Relaxed surfaces of Hf2CN (Fd-3m)

Miller indices refer to the conventional cell with roughly a = 9.2 Å. A slab's termination, or an adsorbate's site, needn't be the most stable one. Unless it was free, the lattice is the bulk crystal's, which may come from another functional.

A (100) slab (12 C, 24 Hf and 12 N atoms), relaxed in r2SCAN:
48
Lattice="6.4859 0 0 0 6.4859 0 0 0 26.4902" pbc="T T F"
C 1.621 1.61 7.488
N 4.864 1.606 7.524
C 1.621 4.876 7.488
N 4.864 4.88 7.524
Hf 0.014 0 7.627
Hf 3.229 0 7.627
Hf 0.009 3.243 7.603
Hf 3.234 3.243 7.603
N 0.003 0 9.762
N 3.24 0 9.762
Hf 4.864 1.65 9.834
Hf 1.621 1.652 9.821
C 0.003 3.243 9.784
C 3.24 3.243 9.784
Hf 1.621 4.834 9.821
Hf 4.864 4.836 9.834
Hf 3.261 0 12.109
Hf 6.468 0 12.109
N 1.621 1.621 12.111
C 4.864 1.62 12.117
Hf 3.262 3.243 12.075
Hf 6.467 3.243 12.075
N 1.621 4.865 12.111
C 4.864 4.866 12.117
C 3.244 0 14.374
C 6.485 0 14.374
Hf 1.621 1.603 14.416
Hf 4.864 1.603 14.382
N 3.244 3.243 14.379
N 6.485 3.243 14.379
Hf 1.621 4.883 14.416
Hf 4.864 4.883 14.382
Hf 0.028 0 16.656
Hf 3.215 0 16.656
C 1.621 1.624 16.706
N 4.864 1.625 16.728
Hf 0.03 3.243 16.669
Hf 3.213 3.243 16.669
C 1.621 4.862 16.706
N 4.864 4.861 16.728
Hf 1.621 1.631 18.888
Hf 4.864 1.636 18.863
Hf 4.864 4.85 18.863
Hf 1.621 4.855 18.888
N 3.259 0 18.966
N 6.47 0 18.966
C 3.254 3.243 19.002
C 6.474 3.243 19.002
